Relaxed crystal structures

LaMg3 (Pm-3m), relaxed in r2SCAN:
{"group": "Pm-3m", "cell": {"a": 4.835}, "sites": [["La", "1a", 0, 0, 0], ["Mg", "3c", 0, 0.5, 0.5]]}

La4Y7Mg7Cu2 (P4mm), relaxed in r2SCAN:
{"group": "P4mm", "cell": {"a": 3.657, "c": 41.648}, "sites": [["La", "1a", 0, 0, 0], ["La", "1b", 0.5, 0.5, 0.0643], ["Mg", "1a", 0, 0, 0.1207], ["Y", "1b", 0.5, 0.5, 0.1702], ["Mg", "1a", 0, 0, 0.2175], ["Y", "1b", 0.5, 0.5, 0.2672], ["Cu", "1a", 0, 0, 0.3065], ["Y", "1b", 0.5, 0.5, 0.3453], ["Mg", "1a", 0, 0, 0.3964], ["La", "1b", 0.5, 0.5, 0.4515], ["Mg", "1a", 0, 0, 0.5074], ["Y", "1b", 0.5, 0.5, 0.5566], ["Mg", "1a", 0, 0, 0.6041], ["Y", "1b", 0.5, 0.5, 0.6539], ["Cu", "1a", 0, 0, 0.6932], ["Y", "1b", 0.5, 0.5, 0.7324], ["Mg", "1a", 0, 0, 0.7822], ["Y", "1b", 0.5, 0.5, 0.8298], ["Mg", "1a", 0, 0, 0.8793], ["La", "1b", 0.5, 0.5, 0.9359]]}

La4Y7Mg7Zn2 (P4mm), no spin, relaxed in r2SCAN:
{"group": "P4mm", "cell": {"a": 3.786, "c": 39.609}, "sites": [["La", "1a", 0, 0, 0], ["La", "1b", 0.5, 0.5, 0.0681], ["Zn", "1a", 0, 0, 0.1128], ["La", "1b", 0.5, 0.5, 0.1602], ["Zn", "1a", 0, 0, 0.2111], ["Y", "1b", 0.5, 0.5, 0.2487], ["Mg", "1a", 0, 0, 0.2982], ["Y", "1b", 0.5, 0.5, 0.3467], ["Mg", "1a", 0, 0, 0.3954], ["Y", "1b", 0.5, 0.5, 0.4439], ["Mg", "1a", 0, 0, 0.4926], ["Y", "1b", 0.5, 0.5, 0.5413], ["Mg", "1a", 0, 0, 0.5899], ["Y", "1b", 0.5, 0.5, 0.6385], ["Mg", "1a", 0, 0, 0.6871], ["Y", "1b", 0.5, 0.5, 0.7359], ["Mg", "1a", 0, 0, 0.7841], ["Y", "1b", 0.5, 0.5, 0.8319], ["Mg", "1a", 0, 0, 0.8805], ["La", "1b", 0.5, 0.5, 0.9358]]}

La5Y4Mg11 (P4/mmm), no spin, relaxed in r2SCAN:
{"group": "P4/mmm", "cell": {"a": 5.309, "c": 20.344}, "sites": [["La", "2f", 0, 0.5, 0], ["Y", "2g", 0, 0, 0.1306], ["Y", "2h", 0.5, 0.5, 0.1202], ["Mg", "4i", 0, 0.5, 0.221], ["Mg", "2g", 0, 0, 0.3149], ["La", "2h", 0.5, 0.5, 0.3171], ["Mg", "4i", 0, 0.5, 0.4079], ["La", "1b", 0, 0, 0.5], ["Mg", "1d", 0.5, 0.5, 0.5]]}

La3Y5Mg5Zn2 (I4mm), relaxed in r2SCAN:
{"group": "I4mm", "cell": {"a": 3.685, "c": 61.579}, "sites": [["La", "2a", 0, 0, 0.0216], ["Mg", "2a", 0, 0, 0.5586], ["Y", "2a", 0, 0, 0.0925], ["Zn", "2a", 0, 0, 0.62], ["Y", "2a", 0, 0, 0.1471], ["Mg", "2a", 0, 0, 0.6809], ["La", "2a", 0, 0, 0.2178], ["Mg", "2a", 0, 0, 0.7549], ["Y", "2a", 0, 0, 0.2888], ["Zn", "2a", 0, 0, 0.816], ["Y", "2a", 0, 0, 0.3437], ["Mg", "2a", 0, 0, 0.8769], ["Y", "2a", 0, 0, 0.4087], ["Mg", "2a", 0, 0, 0.9416], ["La", "2a", 0, 0, 0.4788]]}

La4Y7Mg7Zn2 (P4mm), relaxed in r2SCAN:
{"group": "P4mm", "cell": {"a": 3.723, "c": 40.744}, "sites": [["La", "1a", 0, 0, 0], ["La", "1b", 0.5, 0.5, 0.0636], ["Mg", "1a", 0, 0, 0.1192], ["La", "1b", 0.5, 0.5, 0.1745], ["Mg", "1a", 0, 0, 0.229], ["Y", "1b", 0.5, 0.5, 0.2768], ["Mg", "1a", 0, 0, 0.3248], ["Y", "1b", 0.5, 0.5, 0.3734], ["Mg", "1a", 0, 0, 0.4217], ["Y", "1b", 0.5, 0.5, 0.4713], ["Zn", "1a", 0, 0, 0.5127], ["Y", "1b", 0.5, 0.5, 0.5541], ["Mg", "1a", 0, 0, 0.603], ["Y", "1b", 0.5, 0.5, 0.6519], ["Zn", "1a", 0, 0, 0.6932], ["Y", "1b", 0.5, 0.5, 0.7348], ["Mg", "1a", 0, 0, 0.7839], ["Y", "1b", 0.5, 0.5, 0.8312], ["Mg", "1a", 0, 0, 0.8799], ["La", "1b", 0.5, 0.5, 0.9358]]}

La4Y7Mg7Cu2 (P4mm), no spin, relaxed in r2SCAN:
{"group": "P4mm", "cell": {"a": 3.718, "c": 40.346}, "sites": [["La", "1a", 0, 0, 0], ["La", "1b", 0.5, 0.5, 0.0679], ["Cu", "1a", 0, 0, 0.1157], ["Y", "1b", 0.5, 0.5, 0.1505], ["Mg", "1a", 0, 0, 0.2002], ["Y", "1b", 0.5, 0.5, 0.2489], ["Mg", "1a", 0, 0, 0.2977], ["Y", "1b", 0.5, 0.5, 0.3458], ["Mg", "1a", 0, 0, 0.3953], ["La", "1b", 0.5, 0.5, 0.4513], ["Mg", "1a", 0, 0, 0.5071], ["Y", "1b", 0.5, 0.5, 0.5565], ["Mg", "1a", 0, 0, 0.605], ["Y", "1b", 0.5, 0.5, 0.6539], ["Mg", "1a", 0, 0, 0.7024], ["Y", "1b", 0.5, 0.5, 0.7514], ["Mg", "1a", 0, 0, 0.7999], ["Y", "1b", 0.5, 0.5, 0.8496], ["Cu", "1a", 0, 0, 0.8844], ["La", "1b", 0.5, 0.5, 0.9322]]}
